Relaxed structures from a DFT study of the reaction Si3H8(g) → SiH(SiH3)2* + H* (dissociative adsorption; SiH(SiH3)2 goes to the Ge atom and H to the Si atom) at the two atoms of one dimer (bare Si and bare Ge) on otherwise H-covered Si(001)-2×1

They can include metastable forms and reference structures, such as a clean host or a free molecule. Learned potentials proposed many of the starting structures, and made any amorphous part.

A slab (GeH54Si114), relaxed in r2SCAN+rVV10 with the first 64 atoms held:
169
Lattice="15.3748 0 0 0 15.3748 0 0 0 27.5" pbc="T T F"
H 1.922 0.789 6
H 5.766 0.789 6
H 9.609 0.789 6
H 13.453 0.789 6
H 1.922 3.055 6
H 5.766 3.055 6
H 9.609 3.055 6
H 13.453 3.055 6
H 1.922 4.633 6
H 5.766 4.633 6
H 9.609 4.633 6
H 13.453 4.633 6
H 1.922 6.899 6
H 5.766 6.899 6
H 9.609 6.899 6
H 13.453 6.899 6
H 1.922 8.476 6
H 5.766 8.476 6
H 9.609 8.476 6
H 13.453 8.476 6
H 1.922 10.742 6
H 5.766 10.742 6
H 9.609 10.742 6
H 13.453 10.742 6
H 1.922 12.32 6
H 5.766 12.32 6
H 9.609 12.32 6
H 13.453 12.32 6
H 1.922 14.586 6
H 5.766 14.586 6
H 9.609 14.586 6
H 13.453 14.586 6
Si 1.922 1.922 6.968
Si 5.766 1.922 6.968
Si 9.609 1.922 6.968
Si 13.453 1.922 6.968
Si 1.922 5.766 6.968
Si 5.766 5.766 6.968
Si 9.609 5.766 6.968
Si 13.453 5.766 6.968
Si 1.922 9.609 6.968
Si 5.766 9.609 6.968
Si 9.609 9.609 6.968
Si 13.453 9.609 6.968
Si 1.922 13.453 6.968
Si 5.766 13.453 6.968
Si 9.609 13.453 6.968
Si 13.453 13.453 6.968
Si 0 1.922 8.327
Si 3.844 1.922 8.327
Si 7.687 1.922 8.327
Si 11.531 1.922 8.327
Si 0 5.766 8.327
Si 3.844 5.766 8.327
Si 7.687 5.766 8.327
Si 11.531 5.766 8.327
Si 0 9.609 8.327
Si 3.844 9.609 8.327
Si 7.687 9.609 8.327
Si 11.531 9.609 8.327
Si 0 13.453 8.327
Si 3.844 13.453 8.327
Si 7.687 13.453 8.327
Si 11.531 13.453 8.327
Si 3.877 0 9.685
Si 7.655 0 9.683
Si 11.565 -0.001 9.683
Si 15.342 0 9.682
Si 3.874 3.844 9.684
Si 7.655 3.844 9.683
Si 11.565 3.844 9.684
Si 15.337 3.845 9.686
Si 3.874 7.687 9.683
Si 7.661 7.687 9.685
Si 11.57 7.687 9.684
Si 15.339 7.688 9.686
Si 3.873 11.532 9.683
Si 7.654 11.531 9.683
Si 11.566 11.532 9.683
Si 15.338 11.53 9.686
Si 1.921 0.002 10.957
Si 1.92 3.845 10.958
Si 9.609 3.842 10.956
Si 1.921 7.689 10.96
Si 9.616 7.684 10.959
Si 1.92 11.53 10.959
Si 9.61 11.532 10.954
Si 9.61 15.371 10.956
Si 5.767 -0.001 11.126
Si 13.454 0 11.123
Si 5.765 3.842 11.123
Si 13.449 3.851 11.133
Si 5.766 7.687 11.118
Si 13.454 7.686 11.134
Si 5.763 11.535 11.121
Si 13.45 11.524 11.132
Si 1.922 1.924 12.275
Si 9.616 1.919 12.268
Si 1.918 5.766 12.275
Si 9.651 5.763 12.278
Si 1.92 9.609 12.28
Si 9.656 9.609 12.27
Si 1.919 13.455 12.271
Si 9.612 13.45 12.274
Si 5.766 1.922 12.527
Si 13.453 1.922 12.524
Si 5.761 5.768 12.52
Si 13.43 5.768 12.544
Si 5.755 9.609 12.516
Si 13.43 9.605 12.54
Si 5.767 13.452 12.53
Si 13.45 13.453 12.522
Si 7.801 5.739 13.744
Si 7.8 9.638 13.725
Si 0.108 1.924 13.767
Si 3.735 1.923 13.768
Si 7.802 1.918 13.758
Si 11.425 1.922 13.765
Si 0.1 5.766 13.764
Si 3.734 5.765 13.768
Si 11.416 5.836 13.819
Si 11.417 9.536 13.814
Si 0.098 9.608 13.763
Si 3.735 9.614 13.779
Si 7.8 13.448 13.771
Si 11.424 13.448 13.767
Si 0.104 13.455 13.763
Si 3.732 13.457 13.763
Si 8.672 7.693 14.705
Si 0.715 0 14.985
Si 3.124 0.001 14.986
Si 8.412 -0.001 14.985
Si 10.82 -0.002 14.982
Si 0.716 3.847 14.986
Si 3.125 3.844 14.988
Si 8.435 3.832 14.976
Si 10.845 3.858 14.972
Si 0.705 7.688 14.984
Si 3.112 7.685 14.983
Si 0.706 11.531 14.981
Si 3.113 11.541 14.985
Si 8.438 11.525 14.982
Si 10.847 11.508 14.971
Ge 11.034 7.688 15.402
H 7.833 7.974 16.227
H 0.182 -0.001 16.38
H 7.874 0.006 16.379
H 11.351 0 16.378
H 0.185 3.845 16.382
H 3.667 3.85 16.382
H 7.862 3.83 16.358
H 11.352 3.824 16.377
H 0.182 7.687 16.383
H 3.633 7.671 16.386
H 0.178 11.535 16.378
H 7.882 11.489 16.37
H 11.354 11.537 16.376
H 3.635 11.561 16.384
H 3.66 15.372 16.38
H 6.114 6.275 16.454
H 5.302 9.821 17.066
Si 6.982 7.173 17.257
H 9.558 5.384 17.763
Si 5.82 8.986 18.176
Si 8.56 6.088 18.598
H 4.703 8.5 19.021
H 6.772 9.771 18.999
H 9.223 7.115 19.435
H 7.832 5.127 19.464

A slab (GeH54Si114), relaxed in r2SCAN+rVV10 with the first 64 atoms held:
169
Lattice="15.3748 0 0 0 15.3748 0 0 0 27.5" pbc="T T F"
H 1.922 0.789 6
H 5.766 0.789 6
H 9.609 0.789 6
H 13.453 0.789 6
H 1.922 3.055 6
H 5.766 3.055 6
H 9.609 3.055 6
H 13.453 3.055 6
H 1.922 4.633 6
H 5.766 4.633 6
H 9.609 4.633 6
H 13.453 4.633 6
H 1.922 6.899 6
H 5.766 6.899 6
H 9.609 6.899 6
H 13.453 6.899 6
H 1.922 8.476 6
H 5.766 8.476 6
H 9.609 8.476 6
H 13.453 8.476 6
H 1.922 10.742 6
H 5.766 10.742 6
H 9.609 10.742 6
H 13.453 10.742 6
H 1.922 12.32 6
H 5.766 12.32 6
H 9.609 12.32 6
H 13.453 12.32 6
H 1.922 14.586 6
H 5.766 14.586 6
H 9.609 14.586 6
H 13.453 14.586 6
Si 1.922 1.922 6.968
Si 5.766 1.922 6.968
Si 9.609 1.922 6.968
Si 13.453 1.922 6.968
Si 1.922 5.766 6.968
Si 5.766 5.766 6.968
Si 9.609 5.766 6.968
Si 13.453 5.766 6.968
Si 1.922 9.609 6.968
Si 5.766 9.609 6.968
Si 9.609 9.609 6.968
Si 13.453 9.609 6.968
Si 1.922 13.453 6.968
Si 5.766 13.453 6.968
Si 9.609 13.453 6.968
Si 13.453 13.453 6.968
Si 0 1.922 8.327
Si 3.844 1.922 8.327
Si 7.687 1.922 8.327
Si 11.531 1.922 8.327
Si 0 5.766 8.327
Si 3.844 5.766 8.327
Si 7.687 5.766 8.327
Si 11.531 5.766 8.327
Si 0 9.609 8.327
Si 3.844 9.609 8.327
Si 7.687 9.609 8.327
Si 11.531 9.609 8.327
Si 0 13.453 8.327
Si 3.844 13.453 8.327
Si 7.687 13.453 8.327
Si 11.531 13.453 8.327
Si 3.879 0 9.685
Si 7.655 0 9.684
Si 11.564 -0.001 9.682
Si 15.343 -0.001 9.681
Si 3.874 3.844 9.684
Si 7.654 3.844 9.684
Si 11.563 3.844 9.686
Si 15.337 3.845 9.686
Si 3.875 7.687 9.684
Si 7.66 7.687 9.685
Si 11.569 7.687 9.683
Si 15.34 7.687 9.685
Si 3.874 11.532 9.683
Si 7.655 11.532 9.682
Si 11.565 11.531 9.684
Si 15.337 11.531 9.685
Si 1.922 -0.001 10.956
Si 9.61 0 10.958
Si 1.919 3.845 10.958
Si 9.606 3.845 10.96
Si 1.921 7.686 10.958
Si 9.615 7.687 10.959
Si 1.919 11.531 10.956
Si 9.609 11.533 10.956
Si 5.768 0.001 11.129
Si 5.765 3.841 11.125
Si 13.449 3.852 11.132
Si 5.767 7.684 11.121
Si 13.455 7.689 11.13
Si 5.765 11.536 11.12
Si 13.451 11.524 11.131
Si 13.455 15.372 11.12
Si 1.919 1.92 12.271
Si 9.614 1.921 12.273
Si 1.919 5.765 12.278
Si 9.65 5.769 12.282
Si 1.917 9.61 12.271
Si 9.655 9.609 12.273
Si 1.922 13.452 12.273
Si 9.614 13.453 12.273
Si 5.768 1.924 12.533
Si 13.452 1.918 12.516
Si 5.759 5.764 12.526
Si 13.431 5.774 12.538
Si 5.76 9.608 12.513
Si 13.433 9.606 12.54
Si 5.769 13.452 12.53
Si 13.453 13.452 12.522
Si 7.8 9.637 13.734
Si 0.103 1.917 13.759
Si 3.731 1.919 13.766
Si 7.804 1.922 13.772
Si 11.43 1.921 13.762
Si 7.798 5.741 13.754
Si 0.098 5.77 13.762
Si 3.731 5.761 13.778
Si 11.422 5.842 13.813
Si 11.421 9.539 13.811
Si 0.102 9.608 13.763
Si 3.734 9.614 13.76
Si 11.427 13.45 13.766
Si 0.108 13.451 13.765
Si 3.735 13.453 13.767
Si 7.803 13.451 13.768
Si 8.676 7.692 14.715
Si 0.714 -0.001 14.984
Si 3.122 -0.001 14.986
Si 10.824 0 14.982
Si 0.695 3.843 14.976
Si 3.099 3.834 14.984
Si 8.462 3.84 14.979
Si 10.866 3.864 14.963
Si 0.713 7.689 14.986
Si 3.122 7.695 14.978
Si 0.715 11.528 14.984
Si 3.123 11.532 14.984
Si 8.442 11.53 14.979
Si 10.85 11.51 14.969
Si 8.416 15.373 14.99
Ge 11.04 7.693 15.397
H 5.607 5.408 16.163
H 7.657 7.879 16.18
H 0.181 0.001 16.378
H 3.659 0.001 16.38
H 11.357 0 16.378
H 0.167 3.838 16.373
H 3.605 3.811 16.39
H 11.368 3.835 16.371
H 7.936 3.855 16.378
H 0.189 7.69 16.384
H 3.665 7.721 16.371
H 0.185 11.529 16.38
H 3.661 11.528 16.379
H 7.883 11.505 16.366
H 11.356 11.537 16.375
H 7.881 15.37 16.385
Si 5.879 5.718 17.587
Si 7.551 7.364 17.644
H 8.9 6.84 17.967
H 5.817 9.924 18.083
H 4.654 6.244 18.237
H 6.343 4.508 18.307
Si 6.976 9.324 18.787
H 8.11 10.275 18.829
H 6.579 8.948 20.167

A slab (GeH54Si114), relaxed in r2SCAN+rVV10 with the first 64 atoms held:
169
Lattice="15.3748 0 0 0 15.3748 0 0 0 27.5" pbc="T T F"
H 1.922 0.789 6
H 5.766 0.789 6
H 9.609 0.789 6
H 13.453 0.789 6
H 1.922 3.055 6
H 5.766 3.055 6
H 9.609 3.055 6
H 13.453 3.055 6
H 1.922 4.633 6
H 5.766 4.633 6
H 9.609 4.633 6
H 13.453 4.633 6
H 1.922 6.899 6
H 5.766 6.899 6
H 9.609 6.899 6
H 13.453 6.899 6
H 1.922 8.476 6
H 5.766 8.476 6
H 9.609 8.476 6
H 13.453 8.476 6
H 1.922 10.742 6
H 5.766 10.742 6
H 9.609 10.742 6
H 13.453 10.742 6
H 1.922 12.32 6
H 5.766 12.32 6
H 9.609 12.32 6
H 13.453 12.32 6
H 1.922 14.586 6
H 5.766 14.586 6
H 9.609 14.586 6
H 13.453 14.586 6
Si 1.922 1.922 6.968
Si 5.766 1.922 6.968
Si 9.609 1.922 6.968
Si 13.453 1.922 6.968
Si 1.922 5.766 6.968
Si 5.766 5.766 6.968
Si 9.609 5.766 6.968
Si 13.453 5.766 6.968
Si 1.922 9.609 6.968
Si 5.766 9.609 6.968
Si 9.609 9.609 6.968
Si 13.453 9.609 6.968
Si 1.922 13.453 6.968
Si 5.766 13.453 6.968
Si 9.609 13.453 6.968
Si 13.453 13.453 6.968
Si 0 1.922 8.327
Si 3.844 1.922 8.327
Si 7.687 1.922 8.327
Si 11.531 1.922 8.327
Si 0 5.766 8.327
Si 3.844 5.766 8.327
Si 7.687 5.766 8.327
Si 11.531 5.766 8.327
Si 0 9.609 8.327
Si 3.844 9.609 8.327
Si 7.687 9.609 8.327
Si 11.531 9.609 8.327
Si 0 13.453 8.327
Si 3.844 13.453 8.327
Si 7.687 13.453 8.327
Si 11.531 13.453 8.327
Si 3.878 0 9.685
Si 7.656 0 9.684
Si 11.564 -0.001 9.682
Si 15.342 -0.001 9.681
Si 3.875 3.844 9.685
Si 7.654 3.844 9.684
Si 11.559 3.845 9.686
Si 15.336 3.845 9.685
Si 3.875 7.686 9.684
Si 7.661 7.686 9.686
Si 11.568 7.686 9.684
Si 15.34 7.687 9.685
Si 3.876 11.531 9.684
Si 7.656 11.532 9.682
Si 11.567 11.533 9.681
Si 15.338 11.531 9.684
Si 9.61 0.002 10.958
Si 1.918 3.843 10.957
Si 9.603 3.85 10.964
Si 1.921 7.684 10.959
Si 9.615 7.688 10.961
Si 1.92 11.53 10.955
Si 9.612 11.537 10.952
Si 1.921 15.371 10.955
Si 5.769 -0.001 11.128
Si 5.765 3.842 11.127
Si 13.447 3.85 11.13
Si 5.768 7.683 11.122
Si 13.455 7.688 11.13
Si 5.767 11.534 11.123
Si 13.451 11.526 11.129
Si 13.454 15.373 11.12
Si 1.916 1.917 12.268
Si 9.612 1.924 12.273
Si 1.916 5.761 12.279
Si 9.64 5.773 12.29
Si 1.917 9.609 12.27
Si 9.658 9.615 12.267
Si 1.922 13.45 12.274
Si 9.615 13.455 12.272
Si 5.769 1.922 12.531
Si 13.449 1.919 12.518
Si 5.761 5.766 12.532
Si 13.427 5.769 12.537
Si 5.768 9.606 12.517
Si 13.433 9.608 12.536
Si 5.77 13.451 12.531
Si 13.453 13.453 12.521
Si 7.813 9.637 13.732
Si 0.102 1.915 13.759
Si 3.73 1.913 13.758
Si 7.803 1.925 13.771
Si 11.426 1.925 13.764
Si 7.793 5.75 13.775
Si 0.093 5.763 13.761
Si 3.73 5.753 13.778
Si 11.418 5.839 13.813
Si 11.423 9.542 13.806
Si 0.1 9.609 13.76
Si 3.736 9.613 13.758
Si 0.108 13.449 13.765
Si 3.736 13.45 13.767
Si 7.804 13.451 13.77
Si 11.427 13.452 13.765
Si 8.692 7.703 14.723
Si 8.415 0.001 14.989
Si 10.823 0.001 14.982
Si 0.696 3.838 14.978
Si 3.1 3.822 14.981
Si 8.448 3.839 14.99
Si 10.854 3.864 14.969
Si 0.699 7.685 14.981
Si 3.102 7.691 14.958
Si 0.714 11.526 14.984
Si 3.123 11.528 14.986
Si 8.445 11.531 14.981
Si 10.853 11.512 14.968
Si 0.714 15.372 14.983
Si 3.122 15.372 14.984
Ge 11.059 7.694 15.395
H 5.539 5.396 16.303
H 5.962 9 16.267
H 0.18 -0.001 16.378
H 3.66 0.004 16.378
H 7.879 -0.001 16.383
H 11.356 0.002 16.377
H 0.166 3.832 16.374
H 3.618 3.784 16.382
H 7.913 3.841 16.385
H 11.359 3.836 16.376
H 0.188 7.688 16.384
H 3.633 7.724 16.358
H 8.032 7.726 16.388
H 0.184 11.527 16.38
H 3.663 11.522 16.379
H 7.888 11.498 16.368
H 11.363 11.538 16.372
Si 6.729 8.098 17.155
Si 5.707 6.057 17.622
H 2.54 5.818 17.947
H 7.262 8.846 18.319
H 6.667 5.267 18.437
Si 3.664 6.352 18.75
H 3.434 7.795 19.017
H 3.732 5.636 20.048
